Relaxed structures: F-43m GaP(100) on C2221 Y3TaO7(010)

4 cells of GaP(100) on 1 of Y3TaO7(010), with [01-1] along [001]; the film is strained by −3.0% and −3.4% in the plane and +3.0% along its normal. The learned potential PET-MAD placed the film on the substrate, for up to three pairs of terminations. DFT then relaxed up to 6 Å on each side of the interface, with the rest of the substrate held and the rest of the film rigid, and the same atoms of each slab alone.

The interface (28 Ga, 56 O, 28 P, 8 Ta and 24 Y atoms), relaxed in r2SCAN+rVV10:
144
Lattice="7.4245 0 0 0 7.4513 0 0 0 56" pbc="T T F"
O 1.857 7.445 7.215
Y 1.898 1.614 8.493
Y 1.816 5.825 8.496
O 1.857 3.72 9.242
O 3.884 1.573 9.541
O 7.311 1.581 9.501
O 3.827 5.861 9.507
O 7.254 5.867 9.549
O 1.857 7.448 10.118
Ta 3.769 0.025 10.68
Ta 7.372 7.423 10.681
Y 0.109 3.518 10.763
Y 3.6 3.925 10.769
O 5.569 7.449 11.449
O 5.569 3.727 11.858
O 3.42 1.295 12.142
O 0.178 1.525 12.054
O 1.853 3.727 12.122
O 3.531 5.932 12.059
O 0.297 6.171 12.151
Y 5.521 1.727 13.156
Y 5.618 5.725 13.155
Y 1.804 1.944 13.522
Y 1.91 5.505 13.527
O 5.568 0 14.523
O 1.856 0 14.625
O 7.117 2.353 14.641
O 4.02 5.098 14.641
O 3.9 2.202 14.688
O 7.236 5.249 14.688
O 1.856 3.726 15.271
Y 3.712 0.195 15.976
Ta 0 3.718 15.976
Ta 3.712 3.733 15.976
Y 0 7.256 15.976
O 5.568 3.726 16.68
O 5.568 0 17.327
O 3.524 2.202 17.264
O 0.308 2.353 17.311
O 3.405 5.098 17.311
O 0.188 5.249 17.264
O 1.856 0 17.428
Y 5.622 1.991 18.409
Y 5.515 5.46 18.409
Y 1.91 1.735 18.777
Y 1.802 5.716 18.777
O 5.568 3.726 19.757
O 4.02 1.372 19.874
O 7.236 1.524 19.921
O 1.856 3.726 19.858
O 3.9 5.928 19.921
O 7.117 6.079 19.874
O 1.856 0 20.505
Ta 3.712 0.008 21.209
Y 0 3.531 21.209
Y 3.712 3.921 21.209
Ta 0 7.444 21.209
O 5.568 0 21.914
O 3.405 1.372 22.544
O 0.188 1.524 22.497
O 3.524 5.928 22.497
O 0.308 6.079 22.544
O 5.568 3.726 22.56
O 1.856 3.726 22.662
Y 5.509 1.776 23.632
Y 5.628 5.672 23.637
Y 1.79 2.005 24.027
Y 1.917 5.443 24.034
O 5.561 0 25.029
O 7.1 2.501 24.987
O 4.041 4.938 25.019
O 3.881 2.182 25.145
O 7.259 5.238 25.093
O 1.871 0.001 25.289
O 1.856 3.71 25.786
Y 3.826 0.267 26.404
Y 7.323 7.243 26.38
Ta 0.022 3.716 26.489
Ta 3.677 3.722 26.505
O 5.567 3.713 27.123
O 0.181 2.09 27.545
O 3.517 5.302 27.607
O 0.065 5.354 27.62
O 3.673 2.138 27.746
O 5.582 0.002 27.861
Y 5.441 5.434 28.643
Y 5.745 2.012 28.774
O 6.27 3.787 29.834
Ga 2.692 1.516 31.346
Ga 6.673 4.809 31.305
P 4.879 1.506 31.645
P 0.54 1.462 31.661
P 1.389 5.214 31.7
P 4.485 5.366 31.653
Ga 0.981 3.371 33.147
Ga 4.649 3.449 33.072
Ga 0.962 7.026 33.128
Ga 4.676 7.101 33.172
P 2.838 3.366 34.549
P 6.51 3.384 34.525
P 6.541 7.1 34.553
P 2.81 7.15 34.56
Ga 6.532 1.521 35.935
Ga 6.529 5.239 35.944
Ga 2.822 5.263 35.931
Ga 2.828 1.527 35.966
P 0.965 1.524 37.348
P 4.678 1.524 37.348
P 0.965 5.25 37.348
P 4.678 5.25 37.348
Ga 0.966 3.387 38.745
Ga 4.678 3.387 38.745
Ga 0.966 7.113 38.745
Ga 4.678 7.113 38.745
P 2.822 3.387 40.147
P 6.534 3.387 40.147
P 2.822 7.112 40.147
P 6.534 7.112 40.147
Ga 2.822 1.524 41.544
Ga 6.534 1.524 41.544
Ga 2.822 5.25 41.544
Ga 6.534 5.25 41.544
P 0.965 1.524 42.946
P 4.678 1.524 42.946
P 0.965 5.25 42.946
P 4.678 5.25 42.946
Ga 0.968 3.388 44.333
Ga 4.681 3.388 44.347
Ga 0.969 7.113 44.347
Ga 4.681 7.113 44.333
P 2.814 3.387 45.734
P 6.546 3.386 45.734
P 2.834 7.111 45.734
P 6.526 7.112 45.734
Ga 2.822 1.524 47.15
Ga 6.536 1.524 47.152
Ga 2.823 5.249 47.152
Ga 6.535 5.249 47.15
P 0.968 1.226 48.633
P 4.678 1.823 48.634
P 4.68 4.951 48.633
P 0.966 5.549 48.634
Ga 0.963 3.387 48.796
Ga 4.675 7.113 48.796

The strained slab of F-43m GaP(100) alone (28 Ga and 28 P atoms), relaxed in r2SCAN+rVV10:
56
Lattice="7.4245 0 0 0 7.4513 0 0 0 30.72" pbc="T T F"
Ga 2.817 1.512 6.649
Ga 6.53 5.237 6.649
P 0.637 1.513 6.865
P 4.997 1.513 6.864
P 1.285 5.238 6.864
P 4.35 5.238 6.865
Ga 0.961 3.376 8.349
Ga 4.673 3.375 8.349
Ga 0.961 7.101 8.349
Ga 4.673 7.101 8.349
P 2.817 3.366 9.769
P 6.529 3.384 9.769
P 2.817 7.11 9.769
P 6.529 7.092 9.769
Ga 2.817 1.512 11.171
Ga 6.53 1.512 11.159
Ga 2.817 5.238 11.159
Ga 6.53 5.238 11.171
P 0.961 1.511 12.567
P 4.674 1.511 12.567
P 0.961 5.237 12.567
P 4.674 5.237 12.567
Ga 0.962 3.374 13.964
Ga 4.674 3.374 13.964
Ga 0.962 7.1 13.964
Ga 4.674 7.1 13.964
P 2.817 3.374 15.366
P 6.53 3.374 15.366
P 2.817 7.1 15.366
P 6.53 7.1 15.366
Ga 2.818 1.511 16.763
Ga 6.53 1.511 16.763
Ga 2.818 5.237 16.763
Ga 6.53 5.237 16.763
P 0.961 1.511 18.165
P 4.674 1.511 18.165
P 0.961 5.237 18.165
P 4.674 5.237 18.165
Ga 0.964 3.375 19.553
Ga 4.677 3.375 19.567
Ga 0.965 7.101 19.567
Ga 4.676 7.1 19.553
P 2.809 3.374 20.954
P 6.542 3.373 20.953
P 2.83 7.098 20.953
P 6.522 7.099 20.954
Ga 2.818 1.511 22.37
Ga 6.532 1.511 22.372
Ga 2.819 5.237 22.372
Ga 6.531 5.237 22.37
P 0.964 1.213 23.853
P 4.674 1.81 23.854
P 4.676 4.939 23.853
P 0.962 5.536 23.854
Ga 0.959 3.375 24.016
Ga 4.671 7.1 24.016

The interface (28 Ga, 56 O, 28 P, 8 Ta and 24 Y atoms), relaxed in r2SCAN+rVV10:
144
Lattice="7.4245 0 0 0 7.4513 0 0 0 57.6" pbc="T T F"
O 1.857 7.445 7.18
Y 1.898 1.614 8.459
Y 1.816 5.825 8.461
O 1.857 3.72 9.207
O 3.884 1.573 9.507
O 7.311 1.581 9.467
O 3.827 5.861 9.472
O 7.254 5.867 9.515
O 1.857 7.448 10.083
Ta 3.769 0.025 10.646
Ta 7.372 7.423 10.646
Y 0.109 3.518 10.729
Y 3.6 3.925 10.734
O 5.569 7.449 11.415
O 5.569 3.727 11.824
O 0.178 1.525 12.02
O 3.531 5.932 12.024
O 3.42 1.295 12.107
O 1.853 3.727 12.087
O 0.297 6.171 12.116
Y 5.521 1.727 13.122
Y 5.618 5.725 13.121
Y 1.804 1.944 13.488
Y 1.91 5.505 13.492
O 5.568 0 14.489
O 1.856 0 14.59
O 7.117 2.353 14.606
O 4.02 5.098 14.606
O 3.9 2.202 14.653
O 7.236 5.249 14.653
O 1.856 3.726 15.237
Y 3.712 0.195 15.941
Ta 0 3.718 15.941
Ta 3.712 3.733 15.941
Y 0 7.256 15.941
O 5.568 3.726 16.646
O 3.524 2.202 17.229
O 0.188 5.249 17.229
O 5.568 0 17.293
O 0.308 2.353 17.276
O 3.405 5.098 17.276
O 1.856 0 17.394
Y 5.622 1.991 18.374
Y 5.515 5.46 18.374
Y 1.91 1.735 18.742
Y 1.802 5.716 18.742
O 5.568 3.726 19.722
O 4.02 1.372 19.84
O 1.856 3.726 19.823
O 7.117 6.079 19.84
O 7.236 1.524 19.887
O 3.9 5.928 19.887
O 1.856 0 20.47
Ta 3.712 0.008 21.175
Y 0 3.531 21.175
Y 3.712 3.921 21.175
Ta 0 7.444 21.175
O 5.568 0 21.879
O 3.405 1.372 22.51
O 0.188 1.524 22.463
O 5.568 3.726 22.526
O 3.524 5.928 22.463
O 0.308 6.079 22.51
O 1.856 3.726 22.627
Y 5.511 1.773 23.591
Y 5.633 5.669 23.602
Y 1.8 2 24
Y 1.917 5.438 23.996
O 7.097 2.559 24.921
O 5.601 0.003 24.973
O 4.034 4.985 25.003
O 3.901 2.198 25.086
O 7.257 5.238 25.102
O 1.853 7.434 25.241
O 1.872 3.71 25.791
Y 3.838 0.164 26.32
Y 7.324 7.165 26.383
Ta 0.032 3.691 26.453
Ta 3.709 3.723 26.484
O 5.589 3.708 27.168
O 0.143 2.022 27.46
O 3.657 2.087 27.647
O 3.594 5.283 27.592
O 0.085 5.283 27.671
O 5.529 7.333 27.765
Y 5.687 1.913 28.606
Y 5.545 5.366 28.797
O 5.969 3.553 30.164
P 2.639 4.637 30.285
P 7.046 0.424 30.627
Ga 6.32 2.51 31.646
Ga 2.209 6.07 31.93
Ga 2.57 3.219 32.038
Ga 6.147 6.672 32.242
P 4.472 2.596 33.207
P 0.654 2.691 33.257
P 4.156 6.435 33.314
P 0.572 6.287 33.534
Ga 4.372 4.483 34.639
Ga 0.663 0.841 34.71
Ga 4.348 0.823 34.742
Ga 0.646 4.408 34.846
P 2.495 0.793 36.14
P 6.223 0.787 36.128
P 2.554 4.477 36.141
P 6.167 4.492 36.143
Ga 2.497 2.636 37.536
Ga 6.209 2.636 37.536
Ga 2.497 6.362 37.536
Ga 6.209 6.362 37.536
P 0.64 2.636 38.938
P 4.352 2.636 38.938
P 0.64 6.362 38.938
P 4.352 6.362 38.938
Ga 0.641 0.774 40.335
Ga 4.353 0.774 40.335
Ga 0.641 4.499 40.335
Ga 4.353 4.499 40.335
P 2.496 0.774 41.737
P 6.208 0.774 41.737
P 2.496 4.499 41.737
P 6.208 4.499 41.737
Ga 2.497 2.636 43.134
Ga 6.209 2.636 43.134
Ga 2.497 6.362 43.134
Ga 6.209 6.362 43.134
P 0.638 2.635 44.513
P 4.351 2.635 44.541
P 0.639 6.361 44.541
P 4.351 6.361 44.513
Ga 4.356 0.749 45.922
Ga 0.645 0.796 45.921
Ga 0.644 4.474 45.922
Ga 4.357 4.521 45.921
P 2.498 0.773 47.343
P 6.213 0.774 47.342
P 2.501 4.5 47.342
P 6.211 4.499 47.343
Ga 2.926 2.636 48.684
Ga 5.788 2.636 48.681
Ga 2.076 6.362 48.681
Ga 6.638 6.362 48.684
P 4.362 2.629 50.396
P 0.649 6.355 50.396

The strained slab of F-43m GaP(100) alone (28 Ga and 28 P atoms), relaxed in r2SCAN+rVV10:
56
Lattice="7.4245 0 0 0 7.4513 0 0 0 33.6" pbc="T T F"
P 6.148 0.676 6.729
P 2.436 4.402 6.729
Ga 6.244 2.099 8.437
Ga 2.531 2.979 8.435
Ga 2.531 5.824 8.436
Ga 6.243 6.704 8.435
P 0.677 2.528 9.786
P 4.388 2.549 9.786
P 0.675 6.274 9.786
P 4.388 6.254 9.786
Ga 0.685 0.675 11.209
Ga 4.366 0.675 11.189
Ga 0.654 4.401 11.189
Ga 4.397 4.401 11.209
P 2.531 0.675 12.607
P 6.234 0.675 12.595
P 2.521 4.4 12.595
P 6.243 4.4 12.607
Ga 2.527 2.537 13.997
Ga 6.239 2.537 13.997
Ga 2.527 6.263 13.997
Ga 6.239 6.263 13.997
P 0.671 2.537 15.399
P 4.383 2.537 15.399
P 0.671 6.263 15.399
P 4.383 6.263 15.399
Ga 0.671 0.674 16.796
Ga 4.383 0.674 16.796
Ga 0.671 4.4 16.796
Ga 4.383 4.4 16.796
P 2.527 0.674 18.198
P 6.239 0.674 18.198
P 2.527 4.4 18.198
P 6.239 4.4 18.198
Ga 2.527 2.537 19.595
Ga 6.239 2.537 19.595
Ga 2.527 6.263 19.595
Ga 6.239 6.263 19.595
P 0.669 2.536 20.974
P 4.382 2.536 21.001
P 0.67 6.262 21.001
P 4.381 6.262 20.974
Ga 4.386 0.65 22.383
Ga 0.676 0.697 22.381
Ga 0.674 4.375 22.383
Ga 4.388 4.422 22.381
P 2.529 0.674 23.803
P 6.243 0.675 23.802
P 2.531 4.401 23.802
P 6.241 4.4 23.803
Ga 2.957 2.537 25.145
Ga 5.819 2.537 25.141
Ga 2.107 6.263 25.141
Ga 6.669 6.263 25.145
P 4.392 2.53 26.857
P 0.68 6.256 26.857
